Relaxed structures: RbAgF2

Films of RbAgF2 were cut with (10-10) or (11-20) faces. Each has the bulk's composition, and bare surfaces. Indices refer to the conventional cell of the ordered crystal (R-3m). The in-plane lattice was held at the bulk's, and all atoms relaxed.

RbAgF2 (R-3m), relaxed in PBEsol:
{"group": "R-3m", "cell": {"a": 4.096, "c": 20.547}, "sites": [["Ag", "3b", 0, 0, 0.5], ["F", "6c", 0, 0, 0.402], ["Rb", "3a", 0, 0, 0]]}

The (10-10) surface of RbAgF2 (R-3m), 11.8 Å film, relaxed in PBEsol:
40
Lattice="4.0964 0 0 0 20.5473 0 0 0 23.6428" pbc="T T F"
F 2.048 14.642 6.678
Rb 2.048 7.502 6.801
F 0 5.991 7.111
Ag 2.048 16.588 7.259
Ag 0 4.008 7.647
F 2.048 18.558 7.635
Rb 0 13.461 7.841
F 0 2.145 8.284
Rb 2.048 0.274 8.96
F 2.048 11.988 9.044
Ag 0 17.402 9.135
F 2.048 7.972 9.316
Ag 2.048 10.045 9.614
F 0 15.328 9.673
F 0 19.379 9.958
Rb 0 6.374 10.235
Rb 2.048 14.24 11.116
F 2.048 5.283 11.645
Ag 0 10.436 11.682
F 0 12.427 11.777
F 2.048 1.272 11.866
Ag 2.048 3.262 11.961
F 0 8.415 11.998
Rb 0 20.005 12.527
Rb 2.048 7.324 13.408
F 2.048 14.866 13.685
Ag 0 3.653 14.029
F 2.048 18.918 13.97
F 0 5.726 14.326
Ag 2.048 16.844 14.507
F 0 1.711 14.598
Rb 0 13.424 14.683
F 2.048 11.553 15.359
Rb 2.048 0.237 15.802
Ag 2.048 9.691 15.996
F 0 15.688 16.008
Ag 0 17.658 16.384
F 2.048 7.707 16.532
Rb 0 6.196 16.842
F 0 19.604 16.965

The (11-20) surface of RbAgF2 (R-3m), 12.3 Å film, relaxed in PBEsol:
24
Lattice="7.2459 0 0 -2.3159 6.7066 0 0 0 23.2411" pbc="T T F"
Rb -1.158 3.353 6.576
F 5.402 0.884 6.921
F -0.472 5.823 6.921
Ag 3.623 0 7.197
F 0.556 2.714 8.537
F 4.374 3.993 8.537
Rb 0 0 8.595
Ag 2.465 3.353 8.573
Ag 3.623 0 10.35
F 5.514 0.682 10.559
Rb -1.158 3.353 10.62
F -0.584 6.024 10.559
Rb 0 0 12.621
F 0.574 2.671 12.682
F 4.356 4.035 12.682
Ag 2.465 3.353 12.891
Rb -1.158 3.353 14.646
Ag 3.623 0 14.668
F 5.532 0.64 14.704
F -0.602 6.067 14.704
Ag 2.465 3.353 16.044
F 0.686 2.47 16.321
F 4.244 4.237 16.321
Rb 0 0 16.665
